Relaxed surfaces of ScGaO3 (P63cm)

Miller indices refer to the conventional cell with roughly a = 5.7 Å, c = 11.5 Å. A slab's termination, or an adsorbate's site, needn't be the most stable one. Unless it was free, the lattice is the bulk crystal's, which may come from another functional.

A (11-20) slab with H2O added as an adsorbate (Ga18H2O55Sc18), relaxed in r2SCAN with the first 30 atoms held:
93
Lattice="9.9061 0 0 0 11.5071 0 0 0 22.8387" pbc="T T F"
O 9.903 1.436 6.202
O 3.191 4.915 6.333
O 6.709 4.916 6.333
O 3.4 1.304 6.389
O 6.499 1.304 6.388
O 9.903 5.038 6.465
Ga 3.297 3.117 6.611
Ga 6.603 3.117 6.611
Ga 9.903 3.237 6.596
O 1.646 8.432 7.241
O 8.254 8.432 7.241
O 4.949 9.377 7.281
Sc 4.95 0.083 7.355
Sc 1.616 0.64 7.369
Sc 8.283 0.64 7.368
Sc 4.949 5.579 7.416
Sc 1.676 6.143 7.367
Sc 8.224 6.142 7.366
O 1.641 2.922 7.538
O 8.259 2.922 7.538
O 4.95 3.382 7.55
O 9.903 10.853 7.915
Ga 3.288 8.901 8.02
Ga 6.612 8.902 8.02
Ga 9.903 8.894 7.988
O 3.505 6.891 8.118
O 6.394 6.891 8.118
O 3.073 10.871 8.247
O 6.826 10.87 8.245
O 9.902 6.841 8.416
O 4.948 1.196 9.106
O 1.811 5.023 9.179
O 8.093 5.049 9.204
O 8.423 1.238 9.349
O 1.491 1.22 9.378
Ga 1.653 3.141 9.433
Ga 4.95 3.119 9.445
Ga 8.242 3.161 9.428
O 4.957 5.012 9.458
O 6.631 8.589 10.005
O 3.312 8.703 9.986
O 0.014 9.209 9.983
Sc 3.308 6.193 10.132
Sc 3.303 0.442 10.201
Sc 6.643 0.472 10.213
Sc 0.023 5.739 10.173
Sc 6.601 6.237 10.167
Sc 9.876 11.504 10.181
O 3.3 2.857 10.35
O 9.896 3.432 10.334
O 6.602 2.818 10.354
O 1.532 6.994 10.928
Ga 8.28 8.844 10.928
Ga 1.667 8.917 10.899
Ga 4.971 8.892 10.889
O 4.996 10.791 10.912
O 8.087 10.753 11.044
O 8.423 6.944 11.134
O 4.911 6.98 11.215
O 1.766 10.817 11.199
O 6.674 5.103 11.935
O 9.738 1.103 12.071
O 3.113 5.091 12.07
O 3.545 1.116 12.241
Ga 0.008 3.077 12.312
Ga 3.305 3.118 12.324
Ga 6.59 3.099 12.32
O 0.183 5.063 12.281
O 6.566 1.125 12.351
O 1.691 8.606 12.789
O 8.278 9.035 12.834
O 4.986 9.09 12.786
Sc 4.942 5.814 12.942
Sc 1.657 6.373 12.912
Sc 1.675 0.369 13.024
Sc 8.298 5.894 12.98
Sc 4.982 11.315 12.969
O 1.658 2.63 13.075
O 4.953 3.578 13.102
Sc 8.254 11.4 13.093
O 8.249 3.449 13.164
Ga 6.621 8.745 13.74
Ga 3.336 8.839 13.724
Ga 0.039 8.85 13.73
O 6.611 6.939 13.879
O 0.165 10.649 13.939
O 3.438 7.026 13.965
O 9.838 7.058 14.022
O 3.227 10.642 13.997
O 6.608 10.539 14.165
H 8.268 2.301 14.294
O 8.38 1.394 14.72
H 7.763 1.296 15.45

A (11-20) slab with H2O added as an adsorbate (Ga18H2O55Sc18), relaxed in r2SCAN with the first 30 atoms held:
93
Lattice="9.9061 0 0 0 11.5071 0 0 0 22.8387" pbc="T T F"
O 9.903 1.436 6.202
O 3.191 4.915 6.333
O 6.709 4.916 6.333
O 3.4 1.304 6.389
O 6.499 1.304 6.388
O 9.903 5.038 6.465
Ga 3.297 3.117 6.611
Ga 6.603 3.117 6.611
Ga 9.903 3.237 6.596
O 1.646 8.432 7.241
O 8.254 8.432 7.241
O 4.949 9.377 7.281
Sc 4.95 0.083 7.355
Sc 1.616 0.64 7.369
Sc 8.283 0.64 7.368
Sc 4.949 5.579 7.416
Sc 1.676 6.143 7.367
Sc 8.224 6.142 7.366
O 1.641 2.922 7.538
O 8.259 2.922 7.538
O 4.95 3.382 7.55
O 9.903 10.853 7.915
Ga 3.288 8.901 8.02
Ga 6.612 8.902 8.02
Ga 9.903 8.894 7.988
O 3.505 6.891 8.118
O 6.394 6.891 8.118
O 3.073 10.871 8.247
O 6.826 10.87 8.245
O 9.902 6.841 8.416
O 4.951 1.209 9.094
O 1.812 5.038 9.189
O 8.087 5.039 9.189
O 1.486 1.232 9.359
O 8.41 1.228 9.357
Ga 4.948 3.131 9.446
Ga 1.651 3.157 9.43
Ga 8.248 3.155 9.428
O 4.951 5.021 9.473
O 3.298 8.647 9.992
O 6.611 8.633 10
O 9.901 9.231 9.982
Sc 6.61 0.449 10.178
Sc 3.292 0.457 10.179
Sc 9.894 5.746 10.192
Sc 3.297 6.207 10.153
Sc 6.617 6.212 10.175
Sc 9.899 11.491 10.161
O 3.294 2.873 10.344
O 6.605 2.868 10.341
O 9.899 3.465 10.348
Ga 1.65 8.912 10.899
Ga 4.953 8.886 10.888
Ga 8.26 8.878 10.926
O 4.956 10.786 10.866
O 1.499 6.993 10.971
O 8.409 6.97 11.011
O 4.945 6.968 11.244
O 1.802 10.803 11.155
O 8.09 10.779 11.161
O 9.878 1.103 11.93
O 3.079 5.114 12.093
O 6.808 5.103 12.08
O 3.507 1.137 12.219
O 6.42 1.146 12.229
Ga 0.015 3.126 12.318
Ga 6.593 3.143 12.307
Ga 3.288 3.151 12.322
O 0.036 5.088 12.388
O 1.637 8.682 12.794
O 8.265 8.676 12.83
O 4.937 9.156 12.781
Sc 4.946 11.342 12.92
Sc 8.224 0.346 12.976
Sc 1.677 0.386 12.973
Sc 4.952 5.84 12.99
Sc 1.618 6.395 12.954
O 1.648 2.667 13.105
O 4.945 3.609 13.072
Sc 8.266 6.328 13.083
O 8.261 2.733 13.155
Ga 3.292 8.873 13.723
Ga 6.593 8.88 13.716
Ga 0.003 8.981 13.749
O 3.393 7.062 13.948
O 6.454 7.083 13.937
O 0.002 10.789 13.881
O 3.185 10.675 14.007
O 6.703 10.676 14.009
O 0.023 7.184 14.165
H 8.24 3.903 14.256
O 8.141 4.802 14.705
H 8.832 4.888 15.369

A (11-20) slab with H2O added as an adsorbate (Ga18H2O55Sc18), relaxed in r2SCAN with the first 30 atoms held:
93
Lattice="9.9061 0 0 0 11.5071 0 0 0 22.8387" pbc="T T F"
O 9.903 1.436 6.202
O 3.191 4.915 6.333
O 6.709 4.916 6.333
O 3.4 1.304 6.389
O 6.499 1.304 6.388
O 9.903 5.038 6.465
Ga 3.297 3.117 6.611
Ga 6.603 3.117 6.611
Ga 9.903 3.237 6.596
O 1.646 8.432 7.241
O 8.254 8.432 7.241
O 4.949 9.377 7.281
Sc 4.95 0.083 7.355
Sc 1.616 0.64 7.369
Sc 8.283 0.64 7.368
Sc 4.949 5.579 7.416
Sc 1.676 6.143 7.367
Sc 8.224 6.142 7.366
O 1.641 2.922 7.538
O 8.259 2.922 7.538
O 4.95 3.382 7.55
O 9.903 10.853 7.915
Ga 3.288 8.901 8.02
Ga 6.612 8.902 8.02
Ga 9.903 8.894 7.988
O 3.505 6.891 8.118
O 6.394 6.891 8.118
O 3.073 10.871 8.247
O 6.826 10.87 8.245
O 9.902 6.841 8.416
O 4.956 1.198 9.097
O 1.816 5.033 9.179
O 8.078 5.047 9.188
O 1.487 1.229 9.349
O 8.406 1.229 9.346
Ga 4.955 3.13 9.446
Ga 1.649 3.152 9.43
Ga 8.245 3.16 9.428
O 4.953 5.024 9.476
O 3.3 8.649 9.993
O 6.595 8.631 10.037
O 9.902 9.228 9.982
Sc 3.293 6.208 10.149
Sc 9.893 11.472 10.123
Sc 3.293 0.444 10.169
Sc 6.616 0.446 10.17
Sc 9.898 5.742 10.17
Sc 6.607 6.231 10.169
O 3.3 2.843 10.332
O 6.606 2.872 10.341
O 9.898 3.478 10.336
Ga 1.654 8.908 10.9
O 4.965 10.765 10.897
O 1.488 6.979 10.96
O 8.415 6.994 10.993
Ga 4.923 8.873 10.966
Ga 8.263 8.905 10.968
O 1.795 10.815 11.134
O 8.091 10.793 11.15
O 4.937 6.97 11.268
O 9.868 1.119 11.864
O 3.075 5.077 12.035
O 6.831 5.115 12.093
O 3.492 1.107 12.234
O 6.404 1.135 12.208
Ga 3.291 3.136 12.298
Ga 6.622 3.167 12.316
Ga 9.876 3.166 12.327
O 9.902 5.094 12.388
O 1.73 8.701 12.758
Sc 1.575 0.464 12.876
Sc 1.629 6.355 12.928
O 8.315 8.698 12.873
O 4.82 9.167 12.905
Sc 4.994 11.369 12.898
Sc 8.235 0.362 12.965
Sc 4.941 5.817 12.991
Sc 8.304 6.44 12.987
O 1.627 2.678 13.056
O 8.252 2.676 13.106
O 4.946 3.595 13.06
Ga 6.603 8.882 13.706
O 0.044 10.835 13.829
O 6.489 7.071 13.934
Ga 0.236 8.996 13.949
O 3.408 6.913 13.961
Ga 3.19 8.757 13.954
O 6.706 10.686 13.994
O 0.037 7.136 14.094
O 3.248 10.755 14.21
H 2.984 10.886 15.127
O 1.778 8.933 15.346
H 1.663 8.095 15.808

A (11-20) slab with NH3 added as an adsorbate (Ga18H3NO54Sc18), relaxed in r2SCAN with the first 30 atoms held:
94
Lattice="9.9061 0 0 0 11.5071 0 0 0 22.8387" pbc="T T F"
O 9.903 1.436 6.202
O 3.191 4.915 6.333
O 6.709 4.916 6.333
O 3.4 1.304 6.389
O 6.499 1.304 6.388
O 9.903 5.038 6.465
Ga 3.297 3.117 6.611
Ga 6.603 3.117 6.611
Ga 9.903 3.237 6.596
O 1.646 8.432 7.241
O 8.254 8.432 7.241
O 4.949 9.377 7.281
Sc 4.95 0.083 7.355
Sc 1.616 0.64 7.369
Sc 8.283 0.64 7.368
Sc 4.949 5.579 7.416
Sc 1.676 6.143 7.367
Sc 8.224 6.142 7.366
O 1.641 2.922 7.538
O 8.259 2.922 7.538
O 4.95 3.382 7.55
O 9.903 10.853 7.915
Ga 3.288 8.901 8.02
Ga 6.612 8.902 8.02
Ga 9.903 8.894 7.988
O 3.505 6.891 8.118
O 6.394 6.891 8.118
O 3.073 10.871 8.247
O 6.826 10.87 8.245
O 9.902 6.841 8.416
O 4.949 1.208 9.094
O 1.816 5.04 9.188
O 8.082 5.044 9.19
O 1.493 1.228 9.353
O 8.405 1.228 9.352
Ga 4.95 3.13 9.449
Ga 1.652 3.152 9.431
Ga 8.247 3.154 9.43
O 4.95 5.024 9.473
O 3.292 8.634 10.001
O 6.617 8.632 10.007
O 9.902 9.23 9.984
Sc 9.9 11.488 10.145
Sc 3.294 0.453 10.181
Sc 6.604 0.454 10.182
Sc 9.901 5.736 10.174
Sc 3.294 6.212 10.156
Sc 6.609 6.216 10.16
O 3.296 2.869 10.347
O 6.604 2.873 10.344
O 9.902 3.474 10.33
Ga 1.639 8.905 10.923
Ga 4.955 8.884 10.883
Ga 8.269 8.907 10.948
O 4.947 10.778 10.868
O 1.49 6.987 10.982
O 8.411 6.992 10.997
O 4.948 6.965 11.247
O 1.809 10.792 11.152
O 8.087 10.792 11.156
O 9.902 1.123 11.873
O 3.083 5.109 12.09
O 6.818 5.111 12.095
O 3.503 1.127 12.232
O 6.383 1.135 12.221
Ga 3.289 3.142 12.324
Ga 6.61 3.145 12.322
Ga 9.9 3.131 12.327
O 9.905 5.077 12.375
O 1.639 8.672 12.825
O 4.963 9.139 12.784
Sc 1.642 0.399 12.944
O 8.317 8.685 12.862
Sc 4.95 11.335 12.926
Sc 8.24 0.392 12.957
Sc 4.955 5.83 12.979
Sc 1.605 6.375 12.958
Sc 8.302 6.392 12.977
O 1.641 2.679 13.101
O 8.254 2.676 13.1
O 4.948 3.613 13.076
Ga 3.318 8.853 13.703
Ga 6.629 8.875 13.721
O 9.888 10.862 13.809
Ga 0.068 8.996 13.895
O 3.398 7.044 13.973
O 6.505 7.061 13.954
O 6.706 10.673 14.025
O 0.003 7.098 14.108
O 3.182 10.643 14.067
N 0.825 9.191 15.845
H 1.603 9.848 15.803
H 1.122 8.291 16.208
H 0.127 9.583 16.466

A (11-20) slab with NH3 added as an adsorbate (Ga18H3NO54Sc18), relaxed in r2SCAN with the first 30 atoms held:
94
Lattice="9.9061 0 0 0 11.5071 0 0 0 22.8387" pbc="T T F"
O 9.903 1.436 6.202
O 3.191 4.915 6.333
O 6.709 4.916 6.333
O 3.4 1.304 6.389
O 6.499 1.304 6.388
O 9.903 5.038 6.465
Ga 3.297 3.117 6.611
Ga 6.603 3.117 6.611
Ga 9.903 3.237 6.596
O 1.646 8.432 7.241
O 8.254 8.432 7.241
O 4.949 9.377 7.281
Sc 4.95 0.083 7.355
Sc 1.616 0.64 7.369
Sc 8.283 0.64 7.368
Sc 4.949 5.579 7.416
Sc 1.676 6.143 7.367
Sc 8.224 6.142 7.366
O 1.641 2.922 7.538
O 8.259 2.922 7.538
O 4.95 3.382 7.55
O 9.903 10.853 7.915
Ga 3.288 8.901 8.02
Ga 6.612 8.902 8.02
Ga 9.903 8.894 7.988
O 3.505 6.891 8.118
O 6.394 6.891 8.118
O 3.073 10.871 8.247
O 6.826 10.87 8.245
O 9.902 6.841 8.416
O 4.949 1.211 9.094
O 1.812 5.038 9.189
O 8.087 5.039 9.188
O 1.489 1.229 9.36
O 8.414 1.234 9.357
Ga 4.951 3.132 9.446
Ga 1.65 3.154 9.432
Ga 8.251 3.158 9.433
O 4.949 5.022 9.473
O 3.29 8.633 10
O 6.602 8.639 9.99
O 9.903 9.229 9.983
Sc 6.604 6.208 10.148
Sc 3.292 0.447 10.176
Sc 6.608 0.46 10.178
Sc 0.008 5.749 10.189
Sc 3.279 6.213 10.173
Sc 9.904 11.488 10.16
O 3.295 2.875 10.342
O 6.605 2.876 10.347
O 0 3.473 10.358
Ga 1.641 8.88 10.925
Ga 4.948 8.886 10.885
Ga 8.249 8.91 10.896
O 4.95 10.783 10.862
O 1.489 6.973 11.002
O 8.404 6.989 10.975
O 8.089 10.799 11.149
O 4.954 6.968 11.242
O 1.81 10.779 11.159
O 0.002 1.092 11.921
O 3.091 5.106 12.095
O 6.819 5.112 12.096
O 3.499 1.137 12.218
O 6.394 1.138 12.221
Ga 3.299 3.144 12.309
Ga 6.611 3.147 12.326
Ga 9.893 3.129 12.333
O 9.875 5.088 12.424
O 1.639 8.669 12.831
O 8.258 8.688 12.789
O 4.96 9.148 12.78
Sc 4.953 11.337 12.918
Sc 1.676 0.369 12.966
Sc 8.224 0.386 12.969
Sc 4.958 5.845 12.975
Sc 8.282 6.4 12.958
O 1.645 2.678 13.119
O 8.254 2.671 13.111
O 4.951 3.61 13.084
Sc 1.627 6.334 13.09
Ga 3.307 8.88 13.722
Ga 6.606 8.874 13.723
Ga 9.896 8.994 13.744
O 9.899 10.798 13.882
O 3.451 7.08 13.967
O 6.507 7.062 13.952
O 3.198 10.678 14.011
O 6.712 10.673 14.012
O 9.861 7.205 14.171
H 1.653 3.95 14.603
N 1.669 4.92 14.929
H 0.833 5.104 15.471
H 2.465 5.06 15.538

A (11-20) slab with NH3 added as an adsorbate (Ga18H3NO54Sc18), relaxed in r2SCAN with the first 30 atoms held:
94
Lattice="9.9061 0 0 0 11.5071 0 0 0 22.8387" pbc="T T F"
O 9.903 1.436 6.202
O 3.191 4.915 6.333
O 6.709 4.916 6.333
O 3.4 1.304 6.389
O 6.499 1.304 6.388
O 9.903 5.038 6.465
Ga 3.297 3.117 6.611
Ga 6.603 3.117 6.611
Ga 9.903 3.237 6.596
O 1.646 8.432 7.241
O 8.254 8.432 7.241
O 4.949 9.377 7.281
Sc 4.95 0.083 7.355
Sc 1.616 0.64 7.369
Sc 8.283 0.64 7.368
Sc 4.949 5.579 7.416
Sc 1.676 6.143 7.367
Sc 8.224 6.142 7.366
O 1.641 2.922 7.538
O 8.259 2.922 7.538
O 4.95 3.382 7.55
O 9.903 10.853 7.915
Ga 3.288 8.901 8.02
Ga 6.612 8.902 8.02
Ga 9.903 8.894 7.988
O 3.505 6.891 8.118
O 6.394 6.891 8.118
O 3.073 10.871 8.247
O 6.826 10.87 8.245
O 9.902 6.841 8.416
O 4.957 1.206 9.094
O 1.806 5.046 9.186
O 8.089 5.04 9.187
O 1.482 1.23 9.357
O 8.409 1.231 9.359
Ga 4.953 3.13 9.444
Ga 1.644 3.157 9.43
Ga 8.251 3.153 9.435
O 4.952 5.025 9.47
O 3.295 8.63 10
O 6.602 8.631 10.001
O 0.008 9.23 9.992
Sc 3.291 0.456 10.169
Sc 6.607 0.452 10.184
Sc 9.902 5.744 10.176
Sc 3.29 6.213 10.151
Sc 6.607 6.211 10.154
Sc 9.903 11.491 10.168
O 3.294 2.874 10.316
O 6.605 2.881 10.348
O 9.902 3.479 10.36
Ga 1.668 8.912 10.947
Ga 4.941 8.878 10.909
Ga 8.258 8.904 10.897
O 4.948 10.77 10.869
O 1.483 6.998 10.997
O 8.409 6.982 10.985
O 4.953 6.961 11.242
O 1.81 10.795 11.157
O 8.085 10.79 11.157
O 9.893 1.092 11.923
O 3.07 5.092 12.038
O 6.832 5.117 12.104
O 6.399 1.135 12.225
O 3.512 1.157 12.183
Ga 3.285 3.143 12.295
Ga 6.613 3.147 12.324
Ga 9.902 3.135 12.354
O 9.897 5.095 12.432
O 8.274 8.674 12.798
O 4.943 9.128 12.813
O 1.704 8.672 12.863
Sc 4.931 11.337 12.907
Sc 1.698 0.392 12.97
Sc 8.228 0.391 12.971
Sc 4.923 5.818 12.964
Sc 1.633 6.387 12.969
Sc 8.286 6.387 12.973
O 1.65 2.681 13.102
O 8.253 2.679 13.116
O 4.944 3.617 13.058
Ga 6.62 8.877 13.704
Ga 0.025 8.988 13.734
O 3.404 6.961 13.909
Ga 3.362 8.859 13.881
O 9.904 10.79 13.885
O 6.499 7.071 13.998
O 3.179 10.734 13.96
O 6.691 10.67 14.042
O 0.005 7.189 14.151
H 4.76 8.004 15.887
N 4.113 8.788 15.857
H 4.582 9.649 16.121
H 3.378 8.605 16.531
